Relaxed structures: amorphous Al0.7Pr0.3O1.5 on GaN

The learned potential PET-MAD made the insulator by melting and quenching. DFT then relaxed each cell, the stacks only partly.

A periodic stack with two interfaces, and hydrogen caps where the channel is cut (Al32Ga120H18N120O78Pr14), relaxed in r2SCAN:
382
Lattice="9.5674 5.5237 0 -9.5674 5.5237 0 0 0 45.5751" pbc="T T T"
Ga 1.606 2.747 0.031
Ga 4.738 2.748 0.017
Ga -6.375 5.494 0.005
Ga 3.183 5.553 0.007
Ga -3.215 5.55 0.113
Ga -1.663 8.304 0.172
N -3.146 1.852 0.541
N -1.586 4.649 0.613
N 1.577 4.611 0.594
N 4.746 4.598 0.63
N -0.015 7.371 0.636
N 3.167 7.417 0.588
N 1.548 10.132 0.551
N 0.014 1.839 0.671
N -4.797 4.592 0.689
N 7.937 4.628 0.665
N -6.385 7.331 0.668
N -3.253 7.384 0.726
Ga -3.176 1.842 2.534
Ga 0 1.84 2.592
Ga -4.789 4.599 2.613
Ga -1.586 4.606 2.574
Ga 1.589 4.605 2.571
Ga 4.783 4.602 2.579
Ga 7.967 4.619 2.6
Ga -6.377 7.36 2.602
Ga -3.205 7.368 2.641
Ga 0.006 7.36 2.588
Ga 3.185 7.378 2.567
Ga 1.584 10.127 2.554
N 0 0 3.237
N -4.784 2.762 3.237
N -1.595 2.762 3.237
N 1.595 2.762 3.237
N 4.784 2.762 3.237
N -6.378 5.524 3.237
N -3.189 5.524 3.237
N 0 5.524 3.237
N 3.189 5.524 3.237
N 6.378 5.524 3.237
N -1.595 8.286 3.237
N 1.595 8.286 3.237
Ga 0 0 5.194
Ga -4.784 2.762 5.194
Ga -1.595 2.762 5.194
Ga 1.595 2.762 5.194
Ga 4.784 2.762 5.194
Ga -6.378 5.524 5.194
Ga -3.189 5.524 5.194
Ga 0 5.524 5.194
Ga 3.189 5.524 5.194
Ga 6.378 5.524 5.194
Ga -1.595 8.286 5.194
Ga 1.595 8.286 5.194
N -3.189 1.841 5.835
N 0 1.841 5.835
N 3.189 1.841 5.835
N -7.973 4.603 5.835
N -4.784 4.603 5.835
N -1.595 4.603 5.835
N 1.595 4.603 5.835
N 4.784 4.603 5.835
N 7.973 4.603 5.835
N -3.189 7.365 5.835
N 0 7.365 5.835
N 3.189 7.365 5.835
Ga -3.189 1.841 7.791
Ga 0 1.841 7.791
Ga 3.189 1.841 7.791
Ga -7.973 4.603 7.791
Ga -4.784 4.603 7.791
Ga -1.595 4.603 7.791
Ga 1.595 4.603 7.791
Ga 4.784 4.603 7.791
Ga 7.973 4.603 7.791
Ga -3.189 7.365 7.791
Ga 0 7.365 7.791
Ga 3.189 7.365 7.791
N 0 0 8.432
N -4.784 2.762 8.432
N -1.595 2.762 8.432
N 1.595 2.762 8.432
N 4.784 2.762 8.432
N -6.378 5.524 8.432
N -3.189 5.524 8.432
N 0 5.524 8.432
N 3.189 5.524 8.432
N 6.378 5.524 8.432
N -1.595 8.286 8.432
N 1.595 8.286 8.432
Ga 0 0 10.389
Ga -4.784 2.762 10.389
Ga -1.595 2.762 10.389
Ga 1.595 2.762 10.389
Ga 4.784 2.762 10.389
Ga -6.378 5.524 10.389
Ga -3.189 5.524 10.389
Ga 0 5.524 10.389
Ga 3.189 5.524 10.389
Ga 6.378 5.524 10.389
Ga -1.595 8.286 10.389
Ga 1.595 8.286 10.389
N -3.189 1.841 11.029
N 0 1.841 11.029
N 3.189 1.841 11.029
N -7.973 4.603 11.029
N -4.784 4.603 11.029
N -1.595 4.603 11.029
N 1.595 4.603 11.029
N 4.784 4.603 11.029
N 7.973 4.603 11.029
N -3.189 7.365 11.029
N 0 7.365 11.029
N 3.189 7.365 11.029
H -3.189 1.841 12.049
H 0 1.841 12.049
H 3.189 1.841 12.049
H -7.973 4.603 12.049
H -1.595 4.603 12.049
H 4.784 4.603 12.049
H -3.189 7.365 12.049
H 0 7.365 12.049
H 3.189 7.365 12.049
H -3.189 1.841 16.009
H 0 1.841 16.009
H 3.189 1.841 16.009
H -7.973 4.603 16.009
H -1.595 4.603 16.009
H 4.784 4.603 16.009
H -3.189 7.365 16.009
H 0 7.365 16.009
H 3.189 7.365 16.009
N -3.189 1.841 17.029
N 0 1.841 17.029
N 3.189 1.841 17.029
N -7.973 4.603 17.029
N -4.784 4.603 17.029
N -1.595 4.603 17.029
N 1.595 4.603 17.029
N 4.784 4.603 17.029
N 7.973 4.603 17.029
N -3.189 7.365 17.029
N 0 7.365 17.029
N 3.189 7.365 17.029
Ga 0 0 17.669
Ga -4.784 2.762 17.669
Ga -1.595 2.762 17.669
Ga 1.595 2.762 17.669
Ga 4.784 2.762 17.669
Ga -6.378 5.524 17.669
Ga -3.189 5.524 17.669
Ga 0 5.524 17.669
Ga 3.189 5.524 17.669
Ga 6.378 5.524 17.669
Ga -1.595 8.286 17.669
Ga 1.595 8.286 17.669
N 0 0 19.626
N -4.784 2.762 19.626
N -1.595 2.762 19.626
N 1.595 2.762 19.626
N 4.784 2.762 19.626
N -6.378 5.524 19.626
N -3.189 5.524 19.626
N 0 5.524 19.626
N 3.189 5.524 19.626
N 6.378 5.524 19.626
N -1.595 8.286 19.626
N 1.595 8.286 19.626
Ga -3.189 1.841 20.266
Ga 0 1.841 20.266
Ga 3.189 1.841 20.266
Ga -7.973 4.603 20.266
Ga -4.784 4.603 20.266
Ga -1.595 4.603 20.266
Ga 1.595 4.603 20.266
Ga 4.784 4.603 20.266
Ga 7.973 4.603 20.266
Ga -3.189 7.365 20.266
Ga 0 7.365 20.266
Ga 3.189 7.365 20.266
N -3.189 1.841 22.223
N 0 1.841 22.223
N 3.189 1.841 22.223
N -7.973 4.603 22.223
N -4.784 4.603 22.223
N -1.595 4.603 22.223
N 1.595 4.603 22.223
N 4.784 4.603 22.223
N 7.973 4.603 22.223
N -3.189 7.365 22.223
N 0 7.365 22.223
N 3.189 7.365 22.223
Ga 0 0 22.863
Ga -4.784 2.762 22.863
Ga -1.595 2.762 22.863
Ga 1.595 2.762 22.863
Ga 4.784 2.762 22.863
Ga -6.378 5.524 22.863
Ga -3.189 5.524 22.863
Ga 0 5.524 22.863
Ga 3.189 5.524 22.863
Ga 6.378 5.524 22.863
Ga -1.595 8.286 22.863
Ga 1.595 8.286 22.863
N 0 0 24.82
N -4.784 2.762 24.82
N -1.595 2.762 24.82
N 1.595 2.762 24.82
N 4.784 2.762 24.82
N -6.378 5.524 24.82
N -3.189 5.524 24.82
N 0 5.524 24.82
N 3.189 5.524 24.82
N 6.378 5.524 24.82
N -1.595 8.286 24.82
N 1.595 8.286 24.82
Ga 1.59 4.605 25.437
Ga 4.785 4.612 25.428
Ga -6.386 7.358 25.424
Ga -3.184 7.356 25.442
Ga -3.174 1.845 25.484
Ga -0.016 1.832 25.496
Ga -4.772 4.601 25.499
Ga -1.591 4.602 25.488
Ga 7.971 4.603 25.454
Ga 0.021 7.373 25.496
Ga 3.191 7.372 25.485
Ga 1.591 10.122 25.514
N 4.791 4.623 27.35
N -6.401 7.35 27.341
N -3.118 1.835 27.443
N -1.56 4.615 27.443
N 1.584 4.588 27.364
N -3.175 7.345 27.382
N 3.228 7.363 27.448
N -1.611 10.105 27.393
N -0.034 1.797 27.487
N -4.734 4.582 27.487
N 0.073 7.405 27.476
N 1.596 10.124 27.497
Ga 4.785 2.762 27.898
Ga 1.575 2.734 27.954
Ga 3.182 5.502 27.994
Ga 6.377 5.505 28.02
Ga -1.586 8.277 27.99
Ga -3.139 5.538 28.112
Ga 0.052 5.535 28.064
Ga -6.355 5.55 28.068
Ga 4.843 8.239 28.095
Ga -0.044 10.986 28.144
Ga -1.571 2.799 28.19
Ga 1.696 8.304 28.232
O 4.499 2.773 29.671
O 1.538 2.899 29.827
O 3.083 5.274 29.817
O 6.3 5.295 29.901
O -6.239 5.568 29.881
O 0.053 5.762 29.909
O 5.214 7.933 29.909
O -1.738 8.203 29.87
O -0.463 10.668 29.935
O -2.862 5.708 29.986
O -1.482 3.121 30.067
O 2.197 8.337 30.073
Al 3.128 3.597 30.343
Al -1.378 6.557 30.57
Al -2.11 9.728 30.745
Al -6.571 4.197 30.927
Al 5.326 6.414 30.918
Al 0.133 3.105 30.96
Al -3.235 3.335 31.133
Pr -4.586 6.686 31.401
Al -9.388 5.516 31.539
Pr 1.728 6.424 31.648
O -4.94 4.202 31.754
O -0.013 1.666 31.974
O 3.532 3.052 31.978
O -7.849 4.824 31.991
O 6.447 7.219 31.995
O 4.155 5.796 32.069
O -0.837 6.977 32.143
O -3.413 9.063 32.051
O 1.062 3.99 32.235
O -1.218 10.197 32.299
O -2.523 4.144 32.523
Al 4.552 4.341 32.974
Al 2.236 2.931 33.216
Al -2.327 9.397 33.438
Al -3.931 4.603 33.614
O -4.088 6.368 33.622
O 1.312 7.826 33.57
Pr -1.675 2.113 33.706
Al -0.325 7.239 33.799
O 2.494 1.454 34.118
O 3.154 4.176 34.144
O 5.838 4.583 34.296
Pr -7.729 4.584 34.365
O -5.393 4.098 34.535
O -1.402 8.484 34.631
O -0.363 5.769 34.681
O -0.209 0.529 34.829
O -2.778 4 35.063
Al -1.744 5.338 35.643
Pr -5.159 6.951 35.804
O 6.888 6.496 35.94
Al 5.682 5.186 35.987
Pr 2.201 4.709 36.193
O -2.723 6.687 36.254
Pr -4.617 2.877 36.4
Al 8.593 6.071 36.382
Al -1.845 8.268 36.447
O 4.208 5.99 36.486
O 2.244 8.967 36.641
O 6.101 3.671 36.919
O 3 2.886 36.987
O -0.698 4.692 36.966
O -0.914 9.978 37.095
O -5.311 5.117 37.298
O -0.489 7.46 37.337
Al 1.172 7.93 37.544
O -0.386 1.714 37.581
Al -1.106 3.257 37.926
O -2.824 3.305 38.029
O 1.506 6.26 38.132
Al -6.663 4.34 38.211
Al -0.29 5.782 38.363
Al 5.755 3.431 38.721
O 3.942 8.528 38.791
Al -0.566 9.741 38.814
O 1.169 9.093 38.917
O -4.298 7.301 39.144
O -0.113 3.987 39.252
Pr -3.81 4.851 39.286
O -2.071 8.919 39.282
O 4.722 4.562 39.512
O -6.61 5.638 39.585
O -1.504 6.192 39.593
Pr 3.426 6.405 39.619
Pr 0.963 1.818 39.769
O 9.281 5.404 40.036
Al -5.56 6.981 40.291
Al -1.881 7.691 40.622
O 3.065 2.631 41.161
O 1.707 5.591 41.342
O 5.492 6.446 41.363
Pr 1.61 9.663 41.416
O -0.513 2.225 41.477
O -4.079 3.879 41.452
O -0.422 8.486 41.475
O -3.201 8.622 41.617
Pr -0.519 4.586 41.683
O 3.126 7.748 41.737
O -4.86 6.304 41.784
Pr 7.619 5.353 41.915
O -7.982 6.311 41.983
O -1.868 6.533 42.041
Al 4.876 7.877 42.116
Pr 4.375 4.412 42.17
Al 2.011 6.614 42.777
Al -6.483 7.03 42.808
Al -4.599 4.829 42.938
Al -3.31 7.333 42.946
Al 0.286 1.786 43.031
Al -0.54 7.522 43.017
O 0.226 5.942 43.604
O 1.213 8.175 43.558
O -0.377 0.251 43.706
O -4.645 3.109 43.729
O 6.155 5.255 43.692
O -6.184 5.418 43.711
O -4.931 8.027 43.699
O 1.824 2.443 43.78
O -0.807 3.086 43.807
O 3.157 5.732 43.755
O -3.406 5.728 43.87
O -1.886 8.162 43.935
Ga -1.511 2.816 45.481
Ga 0.003 5.539 45.481
Ga 6.347 5.498 45.47
Ga 9.487 5.549 45.54
Ga 1.538 8.3 45.492
Ga -4.759 2.781 45.555

A periodic stack with two interfaces, and hydrogen caps where the channel is cut (Al32Ga120H18N120O78Pr14), relaxed in r2SCAN:
382
Lattice="9.5674 5.5237 0 -9.5674 5.5237 0 0 0 46.4143" pbc="T T T"
Ga -3.233 5.492 0.014
Ga 1.551 2.765 0.079
Ga 3.207 5.512 0.091
Ga -4.806 8.25 0.065
Ga 1.609 8.217 0.1
Ga -6.435 5.53 0.194
N -1.617 10.08 0.549
N -0.012 1.753 0.61
N -1.602 4.592 0.58
N 6.341 7.344 0.613
N -0.055 7.354 0.574
N 3.158 1.863 0.708
N -4.81 4.579 0.689
N 1.575 4.629 0.667
N 4.777 4.569 0.676
N -3.212 7.328 0.657
N 3.226 7.346 0.671
N 1.559 10.06 0.695
Ga -1.595 10.118 2.535
Ga -0.006 1.821 2.566
Ga 3.188 1.855 2.632
Ga -4.78 4.595 2.619
Ga -1.592 4.602 2.556
Ga 1.588 4.611 2.602
Ga 4.789 4.6 2.606
Ga -3.186 7.363 2.591
Ga -0.021 7.361 2.556
Ga 3.201 7.366 2.616
Ga 6.372 7.361 2.566
Ga 1.577 10.121 2.62
N 0 0 3.237
N -4.784 2.762 3.237
N -1.595 2.762 3.237
N 1.595 2.762 3.237
N 4.784 2.762 3.237
N -6.378 5.524 3.237
N -3.189 5.524 3.237
N 0 5.524 3.237
N 3.189 5.524 3.237
N 6.378 5.524 3.237
N -1.595 8.286 3.237
N 1.595 8.286 3.237
Ga 0 0 5.194
Ga -4.784 2.762 5.194
Ga -1.595 2.762 5.194
Ga 1.595 2.762 5.194
Ga 4.784 2.762 5.194
Ga -6.378 5.524 5.194
Ga -3.189 5.524 5.194
Ga 0 5.524 5.194
Ga 3.189 5.524 5.194
Ga 6.378 5.524 5.194
Ga -1.595 8.286 5.194
Ga 1.595 8.286 5.194
N -3.189 1.841 5.835
N 0 1.841 5.835
N 3.189 1.841 5.835
N -7.973 4.603 5.835
N -4.784 4.603 5.835
N -1.595 4.603 5.835
N 1.595 4.603 5.835
N 4.784 4.603 5.835
N 7.973 4.603 5.835
N -3.189 7.365 5.835
N 0 7.365 5.835
N 3.189 7.365 5.835
Ga -3.189 1.841 7.792
Ga 0 1.841 7.792
Ga 3.189 1.841 7.792
Ga -7.973 4.603 7.792
Ga -4.784 4.603 7.792
Ga -1.595 4.603 7.792
Ga 1.595 4.603 7.792
Ga 4.784 4.603 7.792
Ga 7.973 4.603 7.792
Ga -3.189 7.365 7.792
Ga 0 7.365 7.792
Ga 3.189 7.365 7.792
N 0 0 8.432
N -4.784 2.762 8.432
N -1.595 2.762 8.432
N 1.595 2.762 8.432
N 4.784 2.762 8.432
N -6.378 5.524 8.432
N -3.189 5.524 8.432
N 0 5.524 8.432
N 3.189 5.524 8.432
N 6.378 5.524 8.432
N -1.595 8.286 8.432
N 1.595 8.286 8.432
Ga 0 0 10.389
Ga -4.784 2.762 10.389
Ga -1.595 2.762 10.389
Ga 1.595 2.762 10.389
Ga 4.784 2.762 10.389
Ga -6.378 5.524 10.389
Ga -3.189 5.524 10.389
Ga 0 5.524 10.389
Ga 3.189 5.524 10.389
Ga 6.378 5.524 10.389
Ga -1.595 8.286 10.389
Ga 1.595 8.286 10.389
N -3.189 1.841 11.029
N 0 1.841 11.029
N 3.189 1.841 11.029
N -7.973 4.603 11.029
N -4.784 4.603 11.029
N -1.595 4.603 11.029
N 1.595 4.603 11.029
N 4.784 4.603 11.029
N 7.973 4.603 11.029
N -3.189 7.365 11.029
N 0 7.365 11.029
N 3.189 7.365 11.029
H -3.189 1.841 12.049
H 0 1.841 12.049
H 3.189 1.841 12.049
H -7.973 4.603 12.049
H -1.595 4.603 12.049
H 4.784 4.603 12.049
H -3.189 7.365 12.049
H 0 7.365 12.049
H 3.189 7.365 12.049
H -3.189 1.841 16.009
H 0 1.841 16.009
H 3.189 1.841 16.009
H -7.973 4.603 16.009
H -1.595 4.603 16.009
H 4.784 4.603 16.009
H -3.189 7.365 16.009
H 0 7.365 16.009
H 3.189 7.365 16.009
N -3.189 1.841 17.029
N 0 1.841 17.029
N 3.189 1.841 17.029
N -7.973 4.603 17.029
N -4.784 4.603 17.029
N -1.595 4.603 17.029
N 1.595 4.603 17.029
N 4.784 4.603 17.029
N 7.973 4.603 17.029
N -3.189 7.365 17.029
N 0 7.365 17.029
N 3.189 7.365 17.029
Ga 0 0 17.669
Ga -4.784 2.762 17.669
Ga -1.595 2.762 17.669
Ga 1.595 2.762 17.669
Ga 4.784 2.762 17.669
Ga -6.378 5.524 17.669
Ga -3.189 5.524 17.669
Ga 0 5.524 17.669
Ga 3.189 5.524 17.669
Ga 6.378 5.524 17.669
Ga -1.595 8.286 17.669
Ga 1.595 8.286 17.669
N 0 0 19.626
N -4.784 2.762 19.626
N -1.595 2.762 19.626
N 1.595 2.762 19.626
N 4.784 2.762 19.626
N -6.378 5.524 19.626
N -3.189 5.524 19.626
N 0 5.524 19.626
N 3.189 5.524 19.626
N 6.378 5.524 19.626
N -1.595 8.286 19.626
N 1.595 8.286 19.626
Ga -3.189 1.841 20.266
Ga 0 1.841 20.266
Ga 3.189 1.841 20.266
Ga -7.973 4.603 20.266
Ga -4.784 4.603 20.266
Ga -1.595 4.603 20.266
Ga 1.595 4.603 20.266
Ga 4.784 4.603 20.266
Ga 7.973 4.603 20.266
Ga -3.189 7.365 20.266
Ga 0 7.365 20.266
Ga 3.189 7.365 20.266
N -3.189 1.841 22.223
N 0 1.841 22.223
N 3.189 1.841 22.223
N -7.973 4.603 22.223
N -4.784 4.603 22.223
N -1.595 4.603 22.223
N 1.595 4.603 22.223
N 4.784 4.603 22.223
N 7.973 4.603 22.223
N -3.189 7.365 22.223
N 0 7.365 22.223
N 3.189 7.365 22.223
Ga 0 0 22.863
Ga -4.784 2.762 22.863
Ga -1.595 2.762 22.863
Ga 1.595 2.762 22.863
Ga 4.784 2.762 22.863
Ga -6.378 5.524 22.863
Ga -3.189 5.524 22.863
Ga 0 5.524 22.863
Ga 3.189 5.524 22.863
Ga 6.378 5.524 22.863
Ga -1.595 8.286 22.863
Ga 1.595 8.286 22.863
N 0 0 24.82
N -4.784 2.762 24.82
N -1.595 2.762 24.82
N 1.595 2.762 24.82
N 4.784 2.762 24.82
N -6.378 5.524 24.82
N -3.189 5.524 24.82
N 0 5.524 24.82
N 3.189 5.524 24.82
N 6.378 5.524 24.82
N -1.595 8.286 24.82
N 1.595 8.286 24.82
Ga -4.789 4.607 25.433
Ga -1.591 4.595 25.424
Ga 1.597 4.594 25.438
Ga -3.178 7.375 25.443
Ga -3.187 1.839 25.479
Ga 0.012 1.835 25.513
Ga 3.191 1.855 25.481
Ga -7.974 4.611 25.485
Ga 4.792 4.608 25.476
Ga 7.976 4.611 25.494
Ga -0.006 7.377 25.459
Ga 3.191 7.371 25.46
N 3.219 1.904 27.437
N -7.946 4.638 27.439
N -4.772 4.642 27.366
N -1.571 4.588 27.355
N 1.598 4.602 27.369
N 4.807 4.633 27.432
N 7.987 4.64 27.447
N -3.134 7.383 27.378
N -0.007 7.396 27.404
N 3.225 7.389 27.412
N 0.045 1.836 27.518
N -3.174 1.863 27.451
Ga -3.152 5.547 27.901
Ga 0.012 5.549 27.913
Ga -4.764 2.821 28.019
Ga 3.181 5.531 27.979
Ga -6.361 5.582 28.036
Ga -1.571 2.767 28.068
Ga 6.395 5.554 28.122
Ga -4.712 8.301 28.062
Ga -1.588 8.317 28.107
Ga 1.625 8.293 28.066
Ga 1.64 2.799 28.15
Ga 0.03 11.028 28.175
O -3.054 5.295 29.764
O -0.059 5.267 29.77
O 2.863 5.563 29.801
O -5.981 5.765 29.829
O -4.289 8.312 29.833
O 1.448 8.271 29.841
O -1.56 2.919 29.936
O -4.781 3.086 29.889
O 1.821 3.053 30.018
O 6.363 5.558 30.003
O -1.571 8.6 29.975
O 0.015 10.82 30.056
Al -1.563 4.61 30.422
Al -4.662 4.776 30.403
Al 1.486 4.752 30.518
Al 0.108 9.049 30.591
Al 6.419 3.851 30.729
Pr 4.26 6.74 31.173
Pr 3.594 2.091 31.443
Pr -1.216 1.163 31.524
O 4.899 4.147 31.923
O -4.537 5.316 32.043
O -1.565 4.835 32.162
O 1.319 5.147 32.204
O 7.424 4.475 32.284
O 0.309 8.717 32.288
O 0.087 2.702 32.835
Al -3.004 5.604 32.941
O 3.515 7.938 32.974
Al -0.034 4.409 33.136
O -2.89 7.314 33.091
Al 5.901 4.768 33.207
O 5.689 6.491 33.194
O -7.037 6.663 33.276
Al -0.675 9.657 33.349
O -0.158 0.247 33.471
Al 0.937 1.574 33.953
Pr 1.269 7.128 33.986
Pr -5.964 4.714 34.097
Al 4.442 7.144 34.294
O -3.331 4.702 34.361
O -0.003 5.175 34.694
Al -2.795 8.022 34.675
O -1.035 8.598 34.731
O 5.999 4.115 34.768
O 1.961 9.025 35.028
O 3.185 6.328 35.186
O 1.14 2.281 35.526
O -4.558 2.728 35.507
Al -3.084 3.656 35.716
O -3.935 7.269 35.713
O -1.66 2.748 36.124
Al -0.534 9.176 36.419
O -0.247 10.881 36.41
O -5.905 5.229 36.466
Al -1.21 1.203 36.938
Pr 0.212 4.185 36.927
Al -4.429 6.125 36.883
Pr 5.227 3.983 37.03
O 0.573 7.958 37.024
Pr 3.034 8.1 36.951
O -3.263 4.807 37.116
O -2.094 8.756 37.207
Pr 2.169 1.369 37.347
O 2.579 3.727 37.532
O 6.809 6.129 37.547
O -5.001 7.257 38.116
O -0.026 1.844 38.167
O 4.232 5.968 38.234
O 1.273 5.916 38.516
Al 2.762 5.043 38.713
Al -3.101 4.216 38.774
Al 5.763 6.723 38.81
Al 0.608 7.604 38.794
O -4.268 2.916 38.927
Al -1.812 8.589 38.925
O -1.407 4.262 39.155
O 2.21 8.347 39.208
O -0.279 9.358 39.243
O -1.106 7.034 39.38
O 6.233 3.6 39.639
O -3.552 5.452 39.996
Pr -0.036 0.451 40.056
O 3.277 4.359 40.213
O -7.104 6.038 40.23
Al -1.69 5.625 40.279
O 6.654 6.336 40.307
Pr -4.98 7.43 40.461
Pr -6.01 3.815 40.588
Al 6.366 4.732 40.988
Al 3.281 5.273 41.7
O 7.859 4.561 41.937
O -1.271 5.719 41.936
O 3.619 7.12 41.993
O 0.016 1.381 42.106
O 5.11 5.001 42.169
O -3.223 7.899 42.18
O 1.581 5.556 42.368
O -5.112 6.098 42.627
O 3.145 3.711 42.826
O 0.016 8.075 42.75
Al -1.701 8.557 42.801
O 2.629 9.484 42.816
Al 0.051 6.243 42.875
Pr -2.131 1.234 43.005
Pr 2.068 1.453 43.081
Al 3.24 7.762 43.567
Al -3.75 7.084 43.675
Al 1.04 9.23 43.672
Al 4.703 4.418 43.828
Al 1.847 4.571 43.889
Al -5.276 4.854 43.931
O -2.065 7.91 44.446
O -5.028 3.089 44.469
O 6.118 5.338 44.548
O 0.336 5.497 44.501
O 0.169 10.518 44.467
O -1.705 2.583 44.599
O 3.317 5.487 44.607
O -3.721 5.569 44.632
O -4.731 8.314 44.61
O 1.515 3.017 44.689
O 1.832 7.999 44.673
O -6.574 5.623 44.81
Ga -0.01 5.512 46.328
Ga -1.682 8.234 46.271
Ga 0.012 10.945 46.304
Ga -1.597 2.722 46.358
Ga -4.785 2.778 46.395
Ga 6.346 5.497 46.363
